Relaxed surfaces of NaTmS2 (R-3m)

Miller indices refer to the conventional cell with roughly a = 3.9 Å, c = 19.9 Å. A slab's termination, or an adsorbate's site, needn't be the most stable one. Unless it was free, the lattice is the bulk crystal's, which may come from another functional.

A (0001) slab (4 Na, 8 S and 4 Tm atoms), relaxed in r2SCAN:
16
Lattice="3.9106 0 0 0 6.7733 0 0 0 28.5085" pbc="T T F"
Na 0 0.021 8.069
S 1.955 5.648 9.435
S 0 2.255 9.482
Tm 0 4.489 10.93
Tm 1.955 1.154 10.966
S 1.955 3.406 12.435
S 0 6.752 12.434
Na 1.955 5.656 14.247
Na 0 2.246 14.261
S 1.955 1.15 16.075
S 0 4.496 16.073
Tm 0 6.748 17.542
Tm 1.955 3.414 17.578
S 1.955 5.647 19.026
S 0 2.254 19.074
Na 1.955 1.108 20.439

A (10-14) slab (6 Na, 12 S and 6 Tm atoms), relaxed in r2SCAN:
24
Lattice="3.9106 0 0 0 8.0004 0 0 0 29.4632" pbc="T T F"
S 0 4.44 7.601
Na 1.955 2.313 7.704
S 0 0.072 7.818
Tm 1.955 6.178 7.926
Tm 0 0.217 10.513
Na 0 4.168 10.494
S 1.955 6.32 10.511
S 1.955 2.056 10.621
S 0 0.233 13.226
Tm 1.955 2.095 13.334
S 0 3.958 13.426
Na 1.955 6.091 13.362
S 1.955 2.131 16.037
Tm 0 3.994 16.129
Na 0 7.998 16.101
S 1.955 5.856 16.237
S 0 4.033 18.842
Na 1.955 1.921 18.969
Tm 1.955 5.872 18.951
S 0 7.769 18.952
Tm 0 7.911 21.538
S 1.955 6.017 21.645
Na 0 3.776 21.759
S 1.955 1.649 21.862

A (10-17) slab (14 Na, 28 S and 14 Tm atoms), relaxed in r2SCAN:
56
Lattice="7.8211 0 0 -1.9553 10.2986 0 0 0 30.5025" pbc="T T F"
Na 5.865 9.905 7.785
S -0.018 8.125 8.329
S 3.929 8.124 8.329
Tm 1.954 6.397 8.94
Tm 5.868 6.364 8.993
S 0.011 4.602 9.115
S 3.899 4.619 9.129
Na 1.987 2.711 9.863
Na 5.832 2.709 9.859
S -0.001 0.606 10.4
S 3.911 0.604 10.473
Tm 0.02 9.091 10.844
Tm 3.89 9.089 10.845
S 1.953 7.26 11.382
S 5.867 7.272 11.413
Na 0.002 5.186 11.993
Na 3.908 5.193 11.998
S 1.953 3.177 12.669
S 5.868 3.178 12.665
Tm 3.911 1.35 13.061
Tm -0.001 1.359 13.06
S -0.008 9.835 13.458
S 3.918 9.834 13.46
Na 1.954 7.812 14.195
Na 5.867 7.812 14.198
S 3.909 5.77 14.842
S 0.002 5.773 14.856
Tm 5.863 3.947 15.249
Tm 1.958 3.945 15.253
S -0.002 2.119 15.646
S 3.912 2.121 15.66
Na 1.954 0.08 16.304
Na 5.867 0.08 16.307
S 1.948 8.356 17.043
S 5.874 8.355 17.044
Tm 0.001 6.533 17.442
Tm 3.91 6.542 17.441
S 1.953 4.713 17.838
S 5.868 4.714 17.834
Na -0.002 2.705 18.509
Na 3.913 2.699 18.504
S 1.954 0.62 19.09
S 5.868 0.631 19.12
Tm 1.976 9.101 19.658
Tm 5.846 9.099 19.658
S 3.91 7.288 20.029
S 0.001 7.286 20.102
Na 1.989 5.183 20.644
Na 5.834 5.18 20.639
S -0.011 3.289 21.388
S 3.922 3.273 21.374
Tm 1.954 1.528 21.509
Tm 5.868 1.495 21.563
S 1.937 10.066 22.173
S 5.884 10.065 22.174
Na 0.001 8.285 22.718

A (10-11) slab (10 Na, 20 S and 10 Tm atoms), relaxed in r2SCAN:
40
Lattice="6.9795 0 0 2.191 7.5079 0 0 0 31.9911" pbc="T T F"
Na 2.488 7.45 7.863
S 2.575 1.254 8.396
S 3.618 5.084 8.436
Tm 4.37 2.82 9.436
Tm 5.527 6.511 9.474
S 5.605 0.422 10.104
S 6.638 4.149 10.167
Na 1.065 1.772 10.853
Na 2.119 5.443 10.867
S 3.495 3.041 11.862
S 4.608 6.815 11.87
Tm 4.617 0.692 12.656
Tm 5.694 4.445 12.658
S 6.726 2.111 13.515
S 7.822 5.863 13.511
Na 2.181 3.436 14.348
Na 3.279 7.191 14.342
S 3.552 1.001 15.123
S 4.639 4.756 15.138
Tm 5.681 2.416 15.996
Tm 6.776 6.17 15.996
S 6.722 0.076 16.853
S 7.809 3.831 16.868
Na 2.201 1.396 17.643
Na 3.294 5.149 17.649
S 4.635 2.72 18.476
S 5.731 6.476 18.48
Tm 5.668 0.386 19.333
Tm 6.745 4.14 19.335
S 0.888 1.791 20.129
S 1.965 5.524 20.121
Na 3.317 3.059 21.138
Na 4.454 6.897 21.124
S 4.724 0.683 21.824
S 5.757 4.41 21.887
Tm 8.026 5.828 22.517
Tm 6.992 2.012 22.556
S 1.807 3.577 23.595
S 2.955 7.255 23.555
Na 4.085 4.889 24.128
